Relaxed structures: monolayer SnS on VS2

The learned potential PET-MAD placed the sheet on the contact. DFT then relaxed the sheet and the contact's outer planes.

The sheet on a slab of the contact (S90Sn18V36), relaxed in r2SCAN+rVV10:
144
Lattice="3.9593 8.7013 0 -15.8373 4.3506 0 0 0 29.0229" pbc="T T F"
S -1.613 0.806 7.133
S -9.532 2.981 7.133
S -6.452 3.223 7.133
S -3.373 3.464 7.133
S -0.293 3.706 7.133
S -14.371 5.398 7.133
S -11.291 5.64 7.133
S -8.212 5.881 7.133
S -5.133 6.123 7.133
S -2.053 6.365 7.133
S 1.026 6.606 7.133
S -13.051 8.298 7.133
S -9.972 8.54 7.133
S -6.892 8.782 7.133
S -3.813 9.024 7.133
S -0.733 9.265 7.133
S -11.731 11.199 7.133
S -8.652 11.441 7.133
V -3.226 1.611 8.601
V -0.147 1.853 8.601
V -11.145 3.787 8.601
V -8.065 4.028 8.601
V -4.986 4.27 8.601
V -1.906 4.512 8.601
V 1.173 4.754 8.601
V -12.904 6.445 8.601
V -9.825 6.687 8.601
V -6.745 6.929 8.601
V -3.666 7.17 8.601
V -0.587 7.412 8.601
V 2.493 7.654 8.601
V -11.585 9.346 8.601
V -8.505 9.588 8.601
V -5.426 9.829 8.601
V -2.346 10.071 8.601
V -10.265 12.246 8.601
S 0 0 10.053
S -7.919 2.175 10.053
S -4.839 2.417 10.053
S -1.76 2.659 10.053
S 1.32 2.9 10.053
S -12.758 4.592 10.053
S -9.678 4.834 10.053
S -6.599 5.076 10.053
S -3.519 5.317 10.053
S -0.44 5.559 10.053
S 2.64 5.801 10.053
S -11.438 7.493 10.053
S -8.359 7.734 10.053
S -5.279 7.976 10.053
S -2.2 8.218 10.053
S 0.88 8.46 10.053
S -10.118 10.393 10.053
S -7.039 10.635 10.053
S -1.616 0.876 13.032
S -9.531 3.014 12.977
S -6.435 3.253 13.003
S -3.367 3.517 13.035
S -0.299 3.772 13.043
S -14.387 5.468 13.003
S -11.298 5.688 12.972
S -8.204 5.913 12.972
S -5.123 6.154 13.002
S -2.047 6.404 13.035
S 1.028 6.663 13.039
S -13.058 8.362 13.009
S -9.985 8.595 12.966
S -6.904 8.821 12.964
S -3.807 9.056 13.002
S -0.721 9.312 13.033
S -11.744 11.267 13.012
S -8.671 11.5 12.979
V -11.15 3.845 14.42
V -8.051 4.063 14.432
V -12.89 6.506 14.445
V -9.8 6.729 14.419
V -6.742 6.991 14.431
V -11.56 9.42 14.45
V -8.535 9.662 14.416
V -5.472 9.867 14.424
V -3.218 1.695 14.497
V -0.143 1.947 14.484
V -4.996 4.331 14.484
V -1.931 4.581 14.51
V 1.19 4.821 14.491
V -3.684 7.229 14.462
V -0.589 7.477 14.487
V 2.5 7.75 14.486
V -2.358 10.107 14.47
V -10.276 12.346 14.454
S 0.017 0.096 15.947
S -7.945 2.237 15.887
S -4.856 2.494 15.934
S 1.346 2.978 15.94
S -12.737 4.67 15.915
S -9.677 4.899 15.89
S -6.626 5.154 15.921
S 2.663 5.889 15.937
S -11.415 7.565 15.876
S -8.364 7.814 15.87
S -5.302 8.048 15.919
S -2.214 8.283 15.95
S -10.106 10.485 15.914
S -7.051 10.711 15.886
S -1.755 2.746 15.973
S -3.542 5.406 15.966
S -0.432 5.643 15.962
S 0.882 8.544 15.951
Sn -3.841 7.176 18.948
Sn -11.769 11.447 18.945
Sn -7.804 2.916 19.006
Sn -3.831 2.873 18.974
Sn 0.064 2.862 18.979
Sn 0.095 7.149 18.956
Sn -7.788 7.178 19.035
Sn -7.832 11.541 18.968
Sn -11.817 7.207 19.059
S -1.88 1.074 19.332
S -5.823 9.838 19.346
S -1.87 9.856 19.337
S -5.792 5.408 19.417
S -1.881 5.415 19.406
S 2.065 5.381 19.4
S -13.803 5.461 19.368
S -9.811 5.471 19.412
S -9.772 9.709 19.381
S -11.794 3.288 21.532
S -3.832 3.26 21.545
S 0.082 3.28 21.546
S 0.092 7.632 21.508
S -3.844 7.664 21.502
S -11.782 11.934 21.491
S -7.809 3.308 21.58
S -11.794 7.629 21.61
S -7.784 7.622 21.581
Sn -1.879 0.651 21.878
Sn -13.793 5.002 21.91
Sn -9.783 9.367 21.937
Sn -5.812 9.404 21.897
Sn -1.868 9.402 21.884
Sn -9.812 5.03 21.955
Sn -5.802 5.019 21.96
Sn -1.879 5.021 21.951
Sn 2.056 5.023 21.955

The sheet on a slab of the contact (S96Sn20V38), relaxed in r2SCAN+rVV10:
154
Lattice="-7.9187 8.7013 0 -11.878 -8.7013 0 0 0 28.7386" pbc="T T F"
S -10.836 -7.175 7.044
S -7.919 -5.801 7.044
S -13.545 -5.343 7.044
S -10.628 -3.969 7.044
S -16.254 -3.511 7.044
S -7.71 -2.595 7.044
S -13.337 -2.137 7.044
S -4.793 -1.221 7.044
S -10.419 -0.763 7.044
S -16.046 -0.305 7.044
S -1.875 0.153 7.044
S -7.502 0.611 7.044
S -13.128 1.069 7.044
S -4.585 1.985 7.044
S -10.211 2.443 7.044
S -7.293 3.816 7.044
S -12.92 4.274 7.044
S -10.002 5.648 7.044
S -7.085 7.022 7.044
V -12.711 -7.022 8.481
V -9.794 -5.648 8.481
V -6.877 -4.274 8.481
V -12.503 -3.816 8.481
V -3.959 -2.9 8.481
V -9.586 -2.442 8.481
V -15.212 -1.984 8.481
V -6.668 -1.069 8.481
V -12.295 -0.611 8.481
V -17.921 -0.153 8.481
V -3.751 0.305 8.481
V -9.377 0.763 8.481
V -15.004 1.221 8.481
V -6.46 2.137 8.481
V -12.086 2.595 8.481
V -3.543 3.511 8.481
V -9.169 3.969 8.481
V -6.252 5.343 8.481
V -8.961 7.175 8.481
S -11.67 -5.495 9.906
S -8.752 -4.122 9.906
S -14.379 -3.664 9.906
S -5.835 -2.748 9.906
S -11.461 -2.29 9.906
S -17.088 -1.832 9.906
S -2.917 -1.374 9.906
S -8.544 -0.916 9.906
S -14.17 -0.458 9.906
S 0 0 9.906
S -5.626 0.458 9.906
S -11.253 0.916 9.906
S -16.879 1.374 9.906
S -2.709 1.832 9.906
S -8.335 2.29 9.906
S -13.962 2.748 9.906
S -5.418 3.664 9.906
S -11.044 4.122 9.906
S -8.127 5.496 9.906
S -7.876 -5.764 12.844
S -13.472 -5.301 12.834
S -10.545 -3.968 12.814
S -16.186 -3.522 12.805
S -16.131 -0.295 12.828
S -1.947 0.204 12.837
S -7.571 0.654 12.82
S -7.237 3.846 12.805
S -12.826 4.292 12.83
S -9.957 5.662 12.841
S -10.871 -7.117 12.861
S -7.673 -2.588 12.857
S -13.337 -2.127 12.883
S -4.833 -1.23 12.899
S -10.487 -0.783 12.861
S -13.189 1.13 12.851
S -4.584 2.026 12.87
S -10.192 2.461 12.862
S -7.122 7.032 12.892
V -6.859 -0.925 14.231
V -12.564 -0.501 14.225
V -18.193 -0.074 14.221
V -4.022 0.33 14.228
V -9.613 0.702 14.23
V -15.211 1.181 14.245
V -9.101 7.329 14.249
V -12.797 -7.014 14.289
V -9.614 -5.578 14.282
V -15.155 -5.096 14.31
V -6.572 -4.273 14.333
V -12.209 -3.894 14.327
V -9.469 -2.488 14.295
V -15.266 -1.928 14.254
V -6.492 2.161 14.26
V -11.969 2.625 14.282
V -8.9 4.036 14.323
V -6.011 5.235 14.288
V -11.665 5.705 14.322
S -11.582 -5.498 15.733
S -8.649 -4.096 15.723
S -14.283 -3.607 15.706
S -5.766 -2.712 15.688
S -11.434 -2.252 15.665
S -17.096 -1.812 15.664
S -2.935 -1.324 15.719
S -8.563 -0.868 15.718
S -14.245 -0.414 15.72
S -5.684 0.489 15.734
S -11.288 0.901 15.73
S -16.913 1.386 15.728
S -2.701 1.863 15.718
S -8.318 2.304 15.688
S -13.919 2.73 15.677
S -5.325 3.652 15.684
S -8.05 5.545 15.68
S -0.052 0.031 15.758
S -10.949 4.119 15.75
Sn -13.489 -5.453 18.709
Sn -9.502 -5.432 18.743
Sn -13.433 -1.084 18.807
Sn -9.568 -1.053 18.808
Sn -5.539 -1.084 18.756
Sn -17.414 -0.989 18.784
Sn -1.56 -1.043 18.78
Sn -9.473 3.312 18.784
Sn -13.436 3.356 18.771
Sn -5.574 3.268 18.864
S -15.453 -2.778 19.143
S -7.569 -2.796 19.134
S -15.383 1.554 19.145
S -11.504 -7.173 19.159
S -11.495 -2.886 19.184
S -7.525 1.492 19.19
S -3.6 1.505 19.185
S -11.48 1.601 19.193
S -11.45 5.885 19.169
S -7.481 5.92 19.193
S -13.501 -4.995 21.271
S -9.494 -5.01 21.308
S -5.552 -0.665 21.327
S -13.441 -0.614 21.347
S -1.579 -0.621 21.342
S -9.47 3.748 21.345
S -13.464 3.78 21.335
S -17.401 -0.573 21.357
S -9.541 -0.623 21.372
S -5.54 3.739 21.401
Sn -11.483 -7.552 21.714
Sn -11.498 -3.294 21.718
Sn -15.433 -3.209 21.693
Sn -7.541 -3.21 21.687
Sn -7.532 1.084 21.733
Sn -3.574 1.096 21.73
Sn -15.418 1.166 21.698
Sn -11.489 1.154 21.737
Sn -11.461 5.502 21.717
Sn -7.514 5.505 21.74
